Relaxed point defects in GaInTeSe (P-6m2)

Each is one defect in a periodic cell, named by the atoms that it adds and removes. Nearby atoms may have rearranged, and its site needn't be the most stable one. Unless it was free, the lattice is the bulk crystal's, which may come from another functional.

One Se vacancy (Ga18In18Se17Te18), relaxed in r2SCAN:
71
Lattice="-12.2094 0 0 6.1047 -10.5736 0 0 0 17.4754" pbc="T T T"
Ga -8.139 -7.048 1.238
Ga -4.07 -7.048 1.238
Ga 0 -7.049 1.243
Ga -10.173 -3.525 1.238
Ga -6.105 -3.525 1.231
Ga -2.036 -3.525 1.238
Ga -8.139 -0.001 1.238
Ga -4.071 -0.001 1.238
Ga 0 0 1.22
Te -4.076 -9.402 2.496
Te 0 -9.401 2.504
Te 4.076 -9.402 2.496
Te -6.105 -5.872 2.497
Te -2.037 -5.873 2.504
Te 2.037 -5.873 2.504
Te -8.138 -2.351 2.497
Te -4.072 -2.351 2.497
Te 0 -2.343 2.496
Se 0 -7.049 6.04
Se -6.105 -3.525 6.043
Se -8.075 -7.124 6.117
Se -4.134 -7.124 6.117
Se -10.208 -3.431 6.117
Se -2.002 -3.431 6.117
Se -8.237 -0.018 6.117
Se -3.972 -0.018 6.117
In -6.105 -8.551 7.318
In -2.031 -8.222 7.302
In 2.031 -8.222 7.302
In -8.138 -4.698 7.292
In -4.072 -4.698 7.292
In 0 -4.703 7.302
In -6.105 -1.177 7.292
In -10.457 -1.011 7.318
In -1.752 -1.011 7.318
In -6.105 -8.294 10.15
In -2.016 -8.213 10.1
In 2.016 -8.213 10.1
In -8.139 -4.699 10.093
In -4.071 -4.699 10.093
In 0 -4.721 10.1
In -6.105 -1.176 10.093
In -10.235 -1.14 10.15
In -1.975 -1.14 10.15
Se -2.036 -10.572 11.334
Se 2.036 -10.572 11.334
Se -4.069 -7.05 11.334
Se 4.069 -7.05 11.334
Se -6.105 -3.525 11.341
Se -2.033 -3.525 11.334
Se 2.033 -3.525 11.334
Se 0 -7.049 11.383
Se 0 0 11.52
Te -4.066 -9.396 15.011
Te 0 -9.399 15.017
Te 4.066 -9.396 15.011
Te -6.105 -5.876 15.014
Te -2.035 -5.874 15.017
Te 2.035 -5.874 15.017
Te 0 -2.355 15.011
Te -8.141 -2.349 15.014
Te -4.068 -2.349 15.014
Ga -4.07 -7.05 16.278
Ga 4.07 -7.05 16.278
Ga 0 -7.049 16.281
Ga -6.105 -3.525 16.272
Ga -2.034 -3.524 16.278
Ga 2.034 -3.524 16.278
Ga -8.14 0.001 16.278
Ga -4.069 0.001 16.278
Ga 0 0 16.263
